Relaxed point defects in CaAlSnN3 (Cc)

Each is one defect in a periodic cell, named by the atoms that it adds and removes. Nearby atoms may have rearranged, and its site needn't be the most stable one. Unless it was free, the lattice is the bulk crystal's, which may come from another functional.

Sn in place of one N atom (Al12Ca12N35Sn13, charge -1), loosely relaxed in r2SCAN:
72
Lattice="10.5197 0 -0.0032 -0.0359 0 -10.6854 5.2419 9.0267 -5.3443" pbc="T T T"
N 7.3 8.2 -14.012
N 13.417 8.159 -13.852
N 5.255 4.799 -13.504
N 10.5 7.509 -13.524
Ca 5.171 7.245 -13.378
Sn 8.599 6.897 -13.162
Al 12.222 6.888 -13.184
N 8.304 0.977 -11.251
N 7.124 3.721 -11.308
N 12.52 6.727 -11.347
Ca 10.483 2.099 -11.194
N 10.53 4.548 -11.165
N 3.086 3.858 -11.12
N 8.261 6.833 -11.116
N 5.27 1.13 -10.97
N 5.258 7.356 -10.906
Ca 10.466 7.729 -10.686
Ca 5.216 4.998 -10.645
Sn 13.885 8.015 -10.582
Sn 3.408 1.873 -10.543
Al 6.875 2.025 -10.542
Sn 8.627 4.865 -10.503
Al 12.229 5.048 -10.545
Al 6.946 8.039 -10.525
N 6.952 2.261 -8.674
N 12.553 5.329 -8.714
N 7.121 8.295 -8.681
N 3.391 1.987 -8.456
N 8.231 5.105 -8.475
N 13.593 8.166 -8.525
Sn 10.71 2.202 -8.438
N 10.507 7.514 -8.182
N 5.228 4.817 -8.145
Ca 5.171 7.144 -7.952
Ca 5.32 0.849 -7.94
Sn 8.478 1.118 -7.863
Al 6.856 3.938 -7.856
Sn 3.37 3.994 -7.903
Al 12.317 6.995 -7.871
Sn 8.503 7.078 -7.881
Al 2.084 0.789 -7.785
Ca 10.477 4.874 -7.719
N 7.092 3.718 -5.986
N 12.537 6.745 -6.025
N 2.079 0.659 -5.942
N 8.311 0.945 -5.756
N 3.086 3.881 -5.83
N 8.262 6.902 -5.832
N 5.308 1.131 -5.48
N 5.255 7.362 -5.461
Ca 10.569 1.974 -5.417
N 10.528 4.477 -5.362
Ca 5.182 4.997 -5.319
Ca 10.476 7.776 -5.31
Sn 3.461 1.933 -5.192
Al 6.911 2.037 -5.159
Sn 8.527 4.935 -5.193
Al 12.307 5.087 -5.158
Al 6.947 8.117 -5.168
Sn 13.883 8.09 -5.196
N 7.1 2.267 -3.311
N 12.599 5.259 -3.335
N 8.286 4.994 -3.151
N 3.155 2.064 -3.142
N 10.568 1.756 -2.925
Ca 10.529 4.234 -2.859
Ca 5.255 0.92 -2.682
Al 1.744 0.951 -2.566
Sn 8.615 1.104 -2.628
Al 6.908 3.928 -2.474
Sn 3.445 4.017 -2.491
N 1.984 0.716 -0.718

Sn in place of one N atom (Al12Ca12N35Sn13, charge -3), loosely relaxed in r2SCAN:
72
Lattice="10.5197 0 -0.0032 -0.0359 0 -10.6854 5.2419 9.0267 -5.3443" pbc="T T T"
N 13.64 8.048 -13.868
N 6.991 8.341 -13.946
Sn 8.587 7.033 -13.561
N 10.558 7.775 -13.563
Ca 5.224 7.004 -13.317
Al 12.216 6.991 -13.226
N 8.293 6.981 -11.451
N 7.286 3.63 -11.369
N 12.483 6.748 -11.387
N 10.635 4.311 -11.155
N 8.229 0.809 -11.135
N 3.131 3.964 -11.141
N 5.297 7.212 -10.926
N 5.192 1.393 -10.779
Sn 8.74 5.034 -10.795
Ca 10.468 7.944 -10.808
Ca 10.317 2.019 -10.733
Al 6.964 8.093 -10.669
Sn 3.244 1.959 -10.59
Ca 5.365 4.822 -10.65
Al 12.213 5.084 -10.59
Al 6.922 2.027 -10.476
Sn 13.925 7.881 -10.512
N 7.125 8.549 -8.88
N 12.434 5.313 -8.737
N 7.068 2.129 -8.605
N 10.985 8.14 -8.562
N 2.887 2.13 -8.546
N 13.911 7.959 -8.429
N 10.406 1.708 -8.261
N 5.202 4.574 -8.201
Sn 8.449 5.446 -8.21
Ca 5.033 1.071 -8.045
Ca 5.566 6.977 -8.042
Al 12.307 7.027 -7.958
Al 1.556 0.967 -7.886
Sn 8.571 0.971 -7.864
Sn 3.308 4.062 -7.922
Ca 10.836 3.899 -7.753
Sn 8.91 7.957 -7.774
Al 6.744 3.706 -7.687
N 1.832 0.815 -6.061
N 12.428 6.714 -6.07
N 7.09 3.631 -5.854
N 3.045 3.929 -5.862
N 8.285 0.812 -5.799
N 5.173 1.338 -5.608
N 5.315 7.206 -5.563
N 10.604 4.149 -5.368
Ca 5.202 4.853 -5.29
Sn 8.656 4.921 -5.291
Ca 10.564 8.024 -5.338
Ca 10.406 1.792 -5.182
Sn 3.272 1.963 -5.204
Al 12.234 5.067 -5.188
Sn 13.927 7.877 -5.25
Al 6.895 1.941 -5.141
N 8.444 6.972 -5.116
Al 6.92 8.094 -5.101
N 12.554 5.348 -3.374
N 7.229 2.164 -3.327
N 2.967 2.2 -3.149
N 8.417 4.946 -3.141
N 10.438 1.763 -2.752
Ca 10.563 4.093 -2.802
N 5.345 4.605 -2.844
Ca 5.232 1.291 -2.607
Sn 8.602 0.923 -2.508
Al 1.604 1.023 -2.51
Al 7.063 3.852 -2.532
Sn 3.393 4.108 -2.507
N 1.769 0.771 -0.621

Sn in place of one N atom (Al12Ca12N35Sn13, charge +2, atomic moments summing to 0.6 μB), loosely relaxed in r2SCAN:
72
Lattice="10.5197 0 -0.0032 -0.0359 0 -10.6854 5.2419 9.0267 -5.3443" pbc="T T T"
N 7.226 8.215 -14.034
N 13.482 8.105 -13.851
N 10.49 7.648 -13.539
Ca 5.173 7.107 -13.398
Al 12.171 6.918 -13.178
Sn 8.621 6.954 -13.18
N 7.178 3.715 -11.333
N 12.376 6.681 -11.327
Ca 10.423 1.588 -11.134
N 3.09 3.893 -11.145
N 8.332 6.843 -11.12
N 5.236 7.306 -10.952
N 5.264 1.236 -10.943
Ca 5.239 4.94 -10.663
Ca 10.458 7.891 -10.652
Sn 13.849 7.965 -10.667
Sn 3.398 1.926 -10.597
Al 6.903 2.037 -10.559
N 10.56 3.989 -10.609
Al 6.916 8.033 -10.596
Sn 8.62 4.857 -10.458
Al 12.247 5.008 -10.474
N 7.119 8.324 -8.76
N 7.103 2.299 -8.705
N 12.538 5.337 -8.669
Sn 10.805 2.78 -8.59
N 13.594 8.158 -8.608
N 3.268 2.063 -8.505
N 8.324 5.126 -8.439
N 5.281 4.794 -8.164
N 10.502 7.617 -8.17
Ca 5.343 0.992 -7.978
Sn 8.593 1.08 -7.988
Ca 5.173 7.147 -8.033
Al 2.105 0.79 -7.857
Sn 3.405 4.068 -7.869
Sn 8.489 7.14 -7.915
Al 12.317 7.05 -7.914
Al 6.937 3.964 -7.846
Ca 10.509 5.223 -7.376
N 1.937 0.719 -6.043
N 7.144 3.722 -5.994
N 12.416 6.675 -6.049
N 8.335 0.924 -5.891
N 3.084 3.911 -5.818
N 8.336 6.856 -5.846
N 5.268 1.216 -5.533
N 5.251 7.393 -5.529
Ca 5.227 4.969 -5.361
Ca 10.494 1.945 -5.311
Ca 10.464 7.924 -5.308
Sn 3.4 1.961 -5.226
Al 6.928 2.04 -5.221
N 10.523 4.313 -5.23
Sn 13.818 7.947 -5.219
Al 6.99 8.039 -5.206
Sn 8.545 4.899 -5.123
Al 12.277 5.037 -5.088
N 7.147 2.279 -3.37
N 12.528 5.262 -3.277
N 3.097 2.087 -3.18
N 8.338 5.027 -3.089
N 5.302 4.74 -2.864
N 10.532 1.689 -2.833
Ca 5.236 1.03 -2.683
Ca 10.537 4.099 -2.709
Al 1.748 0.945 -2.578
Sn 8.565 1.058 -2.629
Al 6.94 3.928 -2.489
Sn 3.434 4.034 -2.515
N 2.052 0.65 -0.732
N 8.242 0.841 -0.574

Sn in place of one N atom (Al12Ca12N35Sn13, charge +4, atomic moments summing to 0.7 μB), loosely relaxed in r2SCAN:
72
Lattice="10.5197 0 -0.0032 -0.0359 0 -10.6854 5.2419 9.0267 -5.3443" pbc="T T T"
N 7.182 8.375 -14.054
N 13.536 8.193 -13.834
N 8.388 5.031 -13.614
N 10.531 7.614 -13.605
N 5.271 4.808 -13.464
Ca 5.205 7.257 -13.365
Sn 8.594 7.143 -13.314
Al 12.237 6.962 -13.209
Sn 8.786 4.993 -11.26
N 12.462 6.799 -11.348
N 7.08 3.768 -11.216
N 3.046 3.931 -11.239
N 8.403 6.992 -11.227
N 8.351 0.986 -11.113
Ca 5.063 5.075 -10.977
N 10.59 4.246 -10.923
N 5.311 7.376 -10.891
N 5.251 1.238 -10.75
Ca 10.548 1.875 -10.675
Ca 10.529 8.052 -10.738
Sn 3.339 2.003 -10.583
Al 12.233 5.109 -10.591
Al 6.916 2.006 -10.516
Sn 13.919 7.999 -10.531
Al 7.011 8.089 -10.528
Sn 7.289 4.483 -8.892
N 12.463 5.323 -8.731
N 7.259 8.239 -8.669
N 3.051 2.139 -8.533
N 7.103 2.344 -8.547
N 13.658 8.12 -8.479
Ca 5.078 0.845 -8.298
N 10.599 7.795 -8.226
N 10.526 1.779 -8.14
Ca 10.519 4.159 -8.031
Ca 5.262 7.153 -7.956
Al 1.706 0.995 -7.853
Sn 3.298 4.077 -7.913
N 5.357 4.569 -7.947
Al 12.276 7.003 -7.884
Sn 8.722 7.051 -7.853
Sn 8.641 1.075 -7.812
Al 6.139 3.085 -7.026
N 2.052 0.733 -6.023
N 5.417 1.661 -5.959
N 12.523 6.776 -6.042
N 3.133 3.986 -5.863
N 8.381 0.945 -5.748
N 7.208 3.763 -5.719
N 8.361 6.93 -5.736
N 10.588 4.321 -5.5
N 5.288 7.426 -5.513
Ca 10.574 1.892 -5.373
Ca 10.553 7.83 -5.367
Sn 3.44 2.025 -5.302
Ca 5.217 5.128 -5.201
Al 12.287 5.123 -5.221
Sn 13.889 8.036 -5.203
Al 6.992 8.134 -5.214
Sn 8.701 4.982 -5.127
Al 7.085 2.043 -4.986
N 12.58 5.325 -3.384
N 3.169 2.071 -3.245
N 7.128 2.187 -3.163
N 10.595 1.677 -2.899
Ca 10.711 4.018 -2.83
Al 1.769 0.921 -2.569
Sn 3.412 4.035 -2.611
Sn 8.704 1.038 -2.496
Ca 5.196 1.053 -2.454
Al 6.903 3.916 -2.506
N 2.029 0.743 -0.725

Sn in place of one N atom (Al12Ca12N35Sn13, charge +6, atomic moments summing to 0.7 μB), loosely relaxed in r2SCAN:
72
Lattice="10.5197 0 -0.0032 -0.0359 0 -10.6854 5.2419 9.0267 -5.3443" pbc="T T T"
N 7.119 8.351 -13.956
N 13.509 8.191 -13.796
N 8.349 5.074 -13.607
Ca 5.135 7.135 -13.388
N 10.537 7.637 -13.437
Sn 8.596 7.166 -13.275
Al 12.261 6.914 -13.17
N 2.806 3.675 -11.32
Sn 8.747 4.879 -11.307
N 12.598 6.662 -11.349
N 6.977 3.885 -11.241
N 8.391 1.059 -11.132
Ca 4.767 4.817 -11.07
N 8.322 6.922 -11.127
N 10.529 4.245 -10.852
N 5.348 1.233 -10.837
N 5.403 7.139 -10.765
Ca 10.634 1.869 -10.717
Ca 10.554 7.873 -10.65
Al 6.989 8.215 -10.653
Sn 3.427 1.834 -10.601
Al 12.21 5.014 -10.567
Al 6.959 2.122 -10.479
Sn 13.921 7.975 -10.514
Sn 6.827 5.933 -9.433
N 12.438 5.286 -8.711
N 7.056 8.08 -8.707
N 7.237 2.343 -8.624
N 3.156 2.078 -8.545
N 13.467 8.2 -8.519
N 10.569 1.822 -8.221
N 5.359 4.889 -8.163
N 10.474 7.692 -8.158
Ca 10.39 4.185 -8.107
Ca 5.298 0.958 -8.038
Al 1.709 1.032 -7.87
Sn 8.693 1.097 -7.852
Sn 3.323 4.047 -7.935
Al 12.202 6.97 -7.847
Ca 4.927 7.328 -7.659
Al 6.712 3.721 -7.613
Sn 8.623 7.631 -7.451
N 1.977 0.809 -6.034
N 12.56 6.788 -6.034
N 7.207 3.76 -5.882
N 3.161 3.934 -5.886
N 8.461 0.916 -5.784
N 5.386 1.248 -5.613
N 8.337 6.857 -5.584
N 10.583 4.35 -5.535
Ca 10.562 1.99 -5.394
Sn 3.506 1.952 -5.317
Al 12.301 5.106 -5.257
N 5.232 7.38 -5.348
Ca 5.207 5.01 -5.232
Ca 10.637 7.849 -5.185
Al 7.028 2.014 -5.147
Sn 8.693 4.905 -5.092
Al 6.937 8.029 -5.08
Sn 13.845 8.107 -5.137
N 12.538 5.296 -3.411
N 3.124 1.942 -3.279
N 7.216 2.325 -3.301
N 10.572 1.667 -2.863
Ca 10.687 4.028 -2.825
N 5.184 4.702 -2.805
Sn 3.295 3.906 -2.68
Al 1.695 0.911 -2.628
Ca 5.345 1.088 -2.641
Sn 8.641 1.114 -2.523
Al 6.846 3.953 -2.515
N 2.23 0.432 -0.871

Sn in place of one N atom (Al12Ca12N35Sn13, charge -2, atomic moments summing to 0.7 μB), loosely relaxed in r2SCAN:
72
Lattice="10.5197 0 -0.0032 -0.0359 0 -10.6854 5.2419 9.0267 -5.3443" pbc="T T T"
N 7.075 8.319 -13.991
N 13.64 8.033 -13.843
N 10.564 7.773 -13.595
Sn 8.628 7.065 -13.492
Ca 5.258 7.025 -13.311
Al 12.208 6.978 -13.203
N 7.301 3.633 -11.424
N 12.446 6.775 -11.351
N 8.321 6.983 -11.413
N 10.658 4.295 -11.216
N 8.227 0.807 -11.129
N 3.143 3.989 -11.123
N 5.308 7.226 -10.899
N 5.191 1.411 -10.812
Sn 8.766 5.002 -10.841
Ca 10.338 2.005 -10.745
Ca 5.382 4.829 -10.656
Ca 10.459 7.931 -10.668
Sn 3.258 1.989 -10.569
Al 12.208 5.085 -10.589
Al 6.981 8.082 -10.625
Al 6.924 2.04 -10.495
Sn 13.928 7.895 -10.523
N 7.149 8.52 -8.814
N 12.401 5.31 -8.726
N 7.047 2.118 -8.614
N 2.891 2.13 -8.526
N 13.848 7.975 -8.447
N 10.424 1.647 -8.273
Sn 8.471 5.334 -8.296
N 10.898 8.112 -8.299
N 5.186 4.593 -8.208
Ca 5.033 1.055 -8.011
Ca 5.516 6.981 -8.04
Al 1.581 0.934 -7.881
Sn 8.564 0.97 -7.871
Sn 3.3 4.072 -7.919
Al 12.31 6.997 -7.895
Al 6.709 3.699 -7.697
Ca 10.861 3.843 -7.736
Sn 8.84 7.804 -7.692
N 1.843 0.784 -6.046
N 12.487 6.693 -6.033
N 7.059 3.656 -5.864
N 3.032 3.912 -5.86
N 8.284 0.829 -5.804
N 5.179 1.293 -5.561
N 5.339 7.231 -5.562
N 8.494 7.067 -5.455
N 10.587 4.163 -5.378
Sn 8.649 4.962 -5.376
Ca 5.177 4.876 -5.282
Ca 10.673 8.069 -5.338
Ca 10.402 1.789 -5.194
Sn 3.277 1.957 -5.2
Al 12.234 5.057 -5.167
Sn 13.955 7.886 -5.221
Al 6.896 1.961 -5.148
Al 6.944 8.118 -5.141
N 7.217 2.183 -3.335
N 12.522 5.332 -3.348
N 2.961 2.202 -3.151
N 8.354 5.051 -3.242
N 10.429 1.743 -2.774
Ca 10.516 4.089 -2.849
N 5.322 4.634 -2.845
Ca 5.196 1.309 -2.608
Al 7.041 3.887 -2.577
Sn 8.583 0.934 -2.505
Al 1.605 1.038 -2.511
Sn 3.377 4.111 -2.494
N 1.816 0.789 -0.64

Sn in place of one Ca atom (Al12Ca11N36Sn13, charge +2), loosely relaxed in r2SCAN:
72
Lattice="10.5197 0 -0.0032 -0.0359 0 -10.6854 5.2419 9.0267 -5.3443" pbc="T T T"
N 7.173 8.26 -14.027
N 13.582 8.079 -13.84
N 10.521 7.721 -13.537
Ca 5.225 7.044 -13.36
Al 12.195 6.934 -13.206
Sn 8.616 7.052 -13.232
N 7.194 3.719 -11.37
N 12.412 6.689 -11.343
N 3.071 3.888 -11.187
N 8.35 6.912 -11.154
N 8.543 1.002 -11.117
N 5.299 1.255 -10.91
N 5.261 7.271 -10.883
N 10.53 4.064 -10.834
Sn 10.483 1.926 -10.671
Ca 5.219 4.897 -10.711
Ca 10.493 7.954 -10.7
Sn 3.393 1.955 -10.559
Sn 8.593 4.935 -10.554
Sn 13.873 7.936 -10.58
Al 6.968 2.074 -10.529
Al 12.239 5.004 -10.522
Al 6.928 8.068 -10.541
N 7.211 2.26 -8.687
N 12.432 5.248 -8.677
N 7.169 8.301 -8.672
N 10.538 1.652 -8.516
N 3.084 2.065 -8.513
N 8.348 5.085 -8.505
N 13.599 8.09 -8.506
N 5.276 4.68 -8.229
N 10.538 7.726 -8.233
Ca 5.243 1.079 -8.007
Ca 10.488 4.075 -7.993
Ca 5.233 7.051 -8.022
Al 1.714 0.913 -7.916
Sn 8.621 1.015 -7.918
Al 6.961 3.937 -7.865
Sn 3.371 4.036 -7.889
Al 12.209 6.945 -7.879
Sn 8.633 7.068 -7.921
N 1.864 0.735 -6.042
N 7.218 3.736 -6.015
N 12.467 6.769 -6.017
N 8.385 0.905 -5.855
N 8.326 6.987 -5.858
N 3.061 3.907 -5.834
N 5.276 1.305 -5.534
N 10.531 4.303 -5.541
N 5.281 7.251 -5.538
Ca 5.235 4.865 -5.344
Ca 10.5 7.901 -5.34
Sn 3.346 1.937 -5.24
Ca 10.489 1.936 -5.235
Al 6.979 2.058 -5.212
Sn 8.622 5 -5.239
Al 12.225 5.072 -5.204
Sn 13.927 7.937 -5.207
Al 6.92 8.052 -5.178
N 7.229 2.249 -3.349
N 12.466 5.266 -3.346
N 3.057 2.058 -3.16
N 8.344 5.096 -3.171
N 5.289 4.671 -2.868
N 10.529 1.749 -2.789
Ca 5.243 1.089 -2.729
Ca 10.497 4.123 -2.694
Sn 8.641 1.021 -2.568
Sn 3.377 4.029 -2.569
Al 1.679 0.946 -2.524
Al 6.98 3.931 -2.54
N 1.759 0.835 -0.584

Sn in place of one Al atom (Al31Ca32N96Sn33, charge +1), relaxed in r2SCAN:
192
Lattice="10.4838 0 -10.6886 10.5556 0 10.6822 10.5197 -12.0356 -0.0032" pbc="T T T"
N 17.716 -9.759 -8.674
N 12.458 -0.727 -8.673
N 13.59 -3.927 -8.482
N 21.052 -10.332 -8.199
N 15.798 -7.307 -8.187
Ca 15.754 -4.918 -8.019
Ca 10.493 -1.908 -8.013
Al 22.737 -11.094 -7.853
Sn 19.14 -10.995 -7.88
Al 17.477 -8.085 -7.855
Sn 13.891 -1.957 -7.888
Al 12.213 -5.073 -7.846
N 22.984 -11.293 -6
N 17.738 -8.292 -6.003
N 12.453 -5.28 -5.984
N 18.86 -11.118 -5.822
N 13.608 -8.099 -5.795
N 18.869 -5.1 -5.822
N 13.605 -2.08 -5.825
N 15.809 -10.746 -5.534
N 21.066 -7.747 -5.508
N 15.808 -4.716 -5.537
N 10.545 -1.699 -5.529
Ca 15.781 -7.094 -5.367
Ca 10.488 -4.08 -5.358
Ca 21.019 -10.14 -5.313
Ca 15.771 -1.09 -5.343
Sn 24.418 -10.082 -5.196
Al 17.488 -9.969 -5.189
Sn 19.16 -7.064 -5.198
Al 12.22 -6.957 -5.17
Sn 13.902 -4.048 -5.228
Al 17.492 -3.951 -5.189
Sn 8.631 -1.048 -5.212
Al 12.23 -0.937 -5.187
N 17.731 -9.763 -3.334
N 12.454 -6.758 -3.29
N 22.984 -6.748 -3.321
N 7.207 -3.748 -3.325
N 17.731 -3.748 -3.332
N 12.473 -0.724 -3.33
N 13.622 -9.957 -3.159
N 13.614 -3.914 -3.166
N 8.347 -0.916 -3.15
N 24.132 -9.946 -3.14
N 18.883 -6.935 -3.142
N 21.074 -10.326 -2.85
N 15.84 -7.298 -2.884
N 10.54 -4.282 -2.879
N 15.818 -1.29 -2.861
N 21.072 -4.295 -2.841
N 5.298 -1.305 -2.848
Ca 15.785 -10.968 -2.679
Ca 26.289 -10.942 -2.662
Ca 10.465 -7.987 -2.748
Ca 21.035 -7.944 -2.663
Ca 15.768 -4.918 -2.688
Ca 10.508 -1.894 -2.684
Sn 13.948 -7.99 -2.618
Sn 8.645 -4.974 -2.556
Al 12.222 -5.036 -2.566
Sn 13.91 -1.947 -2.555
Al 12.24 -11.099 -2.52
Al 22.757 -11.089 -2.504
Sn 19.165 -10.986 -2.542
Al 17.512 -8.087 -2.522
Sn 24.417 -7.977 -2.539
Al 22.752 -5.074 -2.503
Sn 19.165 -4.967 -2.533
Al 6.982 -2.072 -2.512
Al 17.495 -2.071 -2.519
N 12.483 -11.301 -0.661
N 17.751 -8.3 -0.665
N 12.46 -5.127 -0.692
N 7.24 -2.283 -0.658
N 17.733 -2.282 -0.662
N 22.996 -11.286 -0.649
N 22.995 -5.28 -0.647
N 18.881 -11.111 -0.481
N 29.367 -11.13 -0.493
N 13.75 -8.152 -0.53
N 24.129 -8.103 -0.476
N 8.367 -5.101 -0.485
N 18.871 -5.103 -0.473
N 3.103 -2.089 -0.468
N 13.631 -2.052 -0.486
N 10.435 -7.855 -0.275
N 15.841 -10.77 -0.189
N 26.331 -10.738 -0.18
N 21.086 -7.734 -0.178
N 5.305 -4.721 -0.173
N 15.816 -4.72 -0.192
N 10.566 -1.679 -0.192
N 21.079 -1.698 -0.184
Ca 10.484 -10.209 0.008
Ca 21.036 -10.114 0.005
Ca 15.846 -7.09 0.003
Ca 26.263 -7.105 0.005
Ca 21.037 -4.091 0.005
Ca 10.468 -4.009 -0.007
Ca 5.273 -1.117 0.005
Ca 15.792 -1.067 0
Sn 13.943 -10.127 0.131
Sn 24.429 -10.065 0.137
Sn 8.582 -7.058 0.133
Sn 19.185 -7.069 0.13
Sn 12.214 -6.967 0.134
Sn 24.432 -4.056 0.136
Sn 13.952 -3.984 0.144
Sn 19.163 -1.058 0.129
Sn 8.653 -1.033 0.131
Al 17.511 -9.973 0.157
Al 28.009 -9.972 0.156
Al 22.762 -6.956 0.168
Al 6.989 -3.954 0.159
Al 17.503 -3.951 0.16
Al 1.73 -0.947 0.163
Al 12.248 -0.922 0.163
N 17.739 -9.76 2.013
N 23.005 -6.752 2.026
N 7.241 -3.747 2.013
N 17.74 -3.745 2.015
N 12.487 -0.735 2.02
N 13.625 -9.944 2.181
N 24.15 -9.94 2.205
N 8.374 -6.937 2.191
N 18.883 -6.939 2.192
N 12.457 -6.776 2.155
N 13.625 -3.928 2.197
N 8.368 -0.915 2.193
N 18.881 -0.923 2.191
N 21.089 -10.323 2.494
N 15.83 -7.303 2.483
N 10.572 -4.295 2.461
N 21.088 -4.296 2.494
N 5.318 -1.302 2.487
N 15.827 -1.298 2.485
Ca 15.798 -10.966 2.682
Ca 26.308 -10.945 2.669
Ca 21.046 -7.94 2.681
Ca 15.788 -4.922 2.695
Ca 10.525 -1.902 2.689
Al 22.775 -11.092 2.829
Sn 19.178 -10.984 2.799
Al 17.512 -8.085 2.832
Ca 10.471 -7.984 2.764
Sn 13.96 -8.012 2.849
Sn 24.443 -7.973 2.814
Sn 8.672 -4.967 2.807
Sn 19.179 -4.969 2.794
Al 7 -2.07 2.829
Al 17.509 -2.069 2.831
Sn 13.921 -1.953 2.816
Al 12.241 -5.037 2.869
N 23.02 -11.307 4.683
N 17.749 -8.291 4.686
N 12.481 -5.269 4.71
N 7.244 -2.277 4.683
N 17.755 -2.277 4.685
N 18.888 -11.117 4.862
N 13.644 -8.107 4.89
N 18.89 -5.098 4.858
N 13.639 -2.091 4.873
N 15.838 -10.741 5.156
N 21.096 -7.743 5.183
N 15.835 -4.723 5.163
N 10.582 -1.709 5.162
Ca 21.054 -10.139 5.327
Ca 15.804 -7.1 5.372
Ca 10.527 -4.083 5.381
Ca 15.801 -1.095 5.352
Sn 24.458 -10.082 5.456
Al 17.519 -9.968 5.501
Sn 19.184 -7.063 5.463
Al 12.26 -6.957 5.515
Sn 13.932 -4.054 5.489
Al 17.518 -3.952 5.503
Sn 8.671 -1.048 5.474
Al 12.266 -0.944 5.508
N 17.763 -9.757 7.357
N 12.513 -0.74 7.362
N 18.888 -6.937 7.528
N 13.646 -3.931 7.549
N 8.384 -0.927 7.535
N 21.105 -10.354 7.816
N 15.837 -7.305 7.834
Ca 15.804 -4.925 8.026
Ca 10.546 -1.91 8.023
Sn 19.19 -10.998 8.134
Al 17.513 -8.082 8.169
Sn 13.945 -1.964 8.151
N 17.736 -8.293 10.028
